Relaxed structures: Fm-3m Cs2PbCl6(110) on F-43m ZnS(110)

1 cell of Cs2PbCl6(110) on 4 of ZnS(110), with [1-10] along [1-10]; the film is strained by +3.5% and +3.5% in the plane and −1.6% along its normal. The learned potential PET-MAD placed the film on the substrate, for up to three pairs of terminations. DFT then relaxed up to 6 Å on each side of the interface, with the rest of the substrate held and the rest of the film rigid, and the same atoms of each slab alone.

The interface (30 Cl, 10 Cs, 5 Pb, 40 S and 40 Zn atoms), relaxed in r2SCAN+rVV10:
125
Lattice="7.595 0 0 0 10.7409 0 0 0 50.4" pbc="T T F"
S 3.796 4.121 6.711
S 7.593 4.121 6.711
S 3.796 9.491 6.711
S 7.593 9.491 6.711
Zn 1.896 3.067 7.277
Zn 5.693 3.067 7.277
Zn 1.896 8.438 7.277
Zn 5.693 8.438 7.277
Zn 0.002 5.366 8.652
Zn 3.799 5.366 8.652
Zn 0.002 10.737 8.652
Zn 3.799 10.737 8.652
S 1.9 1.343 8.753
S 5.697 1.343 8.753
S 1.9 6.714 8.753
S 5.697 6.714 8.753
S 0.001 4.047 10.61
S 3.799 4.047 10.61
S 0.001 9.418 10.61
S 3.799 9.418 10.61
Zn 1.9 2.696 10.659
Zn 5.697 2.696 10.659
Zn 1.9 8.066 10.659
Zn 5.697 8.066 10.659
Zn 0 0 12.53
Zn 3.798 0 12.53
S 1.899 1.343 12.53
S 5.696 1.343 12.53
Zn 0 5.37 12.53
Zn 3.798 5.37 12.53
S 1.899 6.713 12.53
S 5.696 6.713 12.53
Zn 1.899 2.685 14.429
Zn 5.696 2.685 14.429
S 0 4.028 14.429
S 3.798 4.028 14.429
Zn 1.899 8.056 14.429
Zn 5.696 8.056 14.429
S 0 9.398 14.429
S 3.798 9.398 14.429
Zn 0 0 16.328
Zn 3.798 0 16.328
S 1.899 1.343 16.328
S 5.696 1.343 16.328
Zn 0 5.37 16.328
Zn 3.798 5.37 16.328
S 1.899 6.713 16.328
S 5.696 6.713 16.328
Zn 1.899 2.685 18.226
Zn 5.696 2.685 18.226
S 0 4.028 18.226
S 3.798 4.028 18.226
Zn 1.899 8.056 18.226
Zn 5.696 8.056 18.226
S 0 9.398 18.226
S 3.798 9.398 18.226
Zn 0.005 0.028 20.089
Zn 3.797 0.029 20.088
S 5.699 1.375 20.148
Zn 0.003 5.36 20.134
Zn 3.796 5.36 20.135
S 1.9 6.707 20.129
S 5.697 6.701 20.115
S 1.901 1.383 20.159
S 0.008 9.364 21.95
S 3.798 9.363 21.947
Zn 1.899 2.714 22.13
Zn 5.698 2.701 22.119
S 0 4.049 22.061
S 3.801 4.048 22.063
Zn 1.903 8.008 22.082
Zn 5.702 8.011 22.054
Zn 3.821 0.316 23.429
Zn 7.573 0.316 23.436
Zn 3.839 5.623 23.774
Zn 7.572 5.625 23.774
S 1.901 1.342 24.028
S 5.696 1.382 24.027
S 1.909 6.824 24.039
S 5.705 6.882 24.021
Cl 0.062 4.16 25.772
Cl 3.843 4.178 25.799
Cs 2 1.667 27.611
Cl 5.767 1.686 27.637
Pb 5.773 4.22 27.579
Cl 5.787 6.747 27.602
Cs 2.003 6.801 27.593
Cl 0.04 4.22 29.338
Cl 0.203 9.605 29.294
Cl 3.804 9.595 29.293
Cl 3.939 4.231 29.36
Cl 2.012 1.413 31.14
Cl 1.998 7.043 31.133
Pb 2.005 9.598 31.114
Cs 5.801 1.499 31.174
Cs 5.802 6.959 31.165
Cl 0.027 4.221 32.948
Cl 3.986 4.23 32.947
Cl 0.188 9.601 32.904
Cl 3.825 9.593 32.902
Cs 2.009 1.57 34.732
Cl 5.795 1.676 34.733
Pb 5.804 4.226 34.731
Cl 5.814 6.774 34.73
Cs 2.005 6.883 34.73
Cl 0.027 4.223 36.514
Cl 3.986 4.231 36.515
Cl 0.188 9.601 36.559
Cl 3.824 9.592 36.56
Cl 2.017 1.404 38.342
Cs 5.802 1.512 38.342
Cs 5.807 6.94 38.344
Cl 1.998 7.047 38.345
Pb 2.006 9.596 38.343
Cl 4.016 4.227 40.134
Cl 7.579 4.216 40.139
Cl 0.222 9.602 40.168
Cl 3.782 9.587 40.174
Cl 5.78 1.676 41.922
Cs 2.011 1.762 41.859
Cs 1.998 6.681 41.855
Cl 5.804 6.767 41.922
Pb 5.795 4.222 41.99
Cl 0.071 4.213 43.671
Cl 3.923 4.228 43.672

The strained slab of Fm-3m Cs2PbCl6(110) alone (30 Cl, 10 Cs and 5 Pb atoms), relaxed in r2SCAN+rVV10:
45
Lattice="7.595 0 0 0 10.7409 0 0 0 32" pbc="T T F"
Cl 0.086 4.218 7.063
Cl 3.92 4.227 7.064
Pb 5.802 4.223 8.74
Cl 5.794 1.673 8.833
Cl 5.807 6.772 8.832
Cs 2.012 1.773 8.898
Cs 2.005 6.671 8.902
Cl 4.021 4.227 10.613
Cl 7.587 4.219 10.609
Cl 0.222 9.6 10.569
Cl 3.796 9.589 10.567
Cl 2.017 1.409 12.41
Cs 5.81 1.521 12.393
Cs 5.811 6.927 12.392
Cl 2.002 7.041 12.41
Pb 2.011 9.596 12.386
Cl 0.032 4.22 14.215
Cl 3.991 4.228 14.214
Cl 0.194 9.6 14.17
Cl 3.83 9.591 14.169
Cs 2.015 1.568 15.999
Cl 5.801 1.675 15.999
Pb 5.809 4.224 15.998
Cl 5.82 6.772 15.997
Cs 2.011 6.881 15.997
Cl 0.033 4.221 17.781
Cl 3.992 4.229 17.782
Cl 0.194 9.599 17.826
Cl 3.83 9.59 17.827
Cl 2.022 1.402 19.609
Cs 5.808 1.51 19.609
Cs 5.813 6.939 19.611
Cl 2.003 7.045 19.611
Pb 2.012 9.594 19.61
Cl 4.022 4.226 21.401
Cl 7.585 4.214 21.406
Cl 0.228 9.601 21.435
Cl 3.788 9.586 21.441
Cs 2.016 1.761 23.126
Cs 2.004 6.679 23.122
Cl 5.786 1.675 23.189
Cl 5.809 6.765 23.189
Pb 5.8 4.22 23.257
Cl 0.076 4.211 24.938
Cl 3.929 4.227 24.939
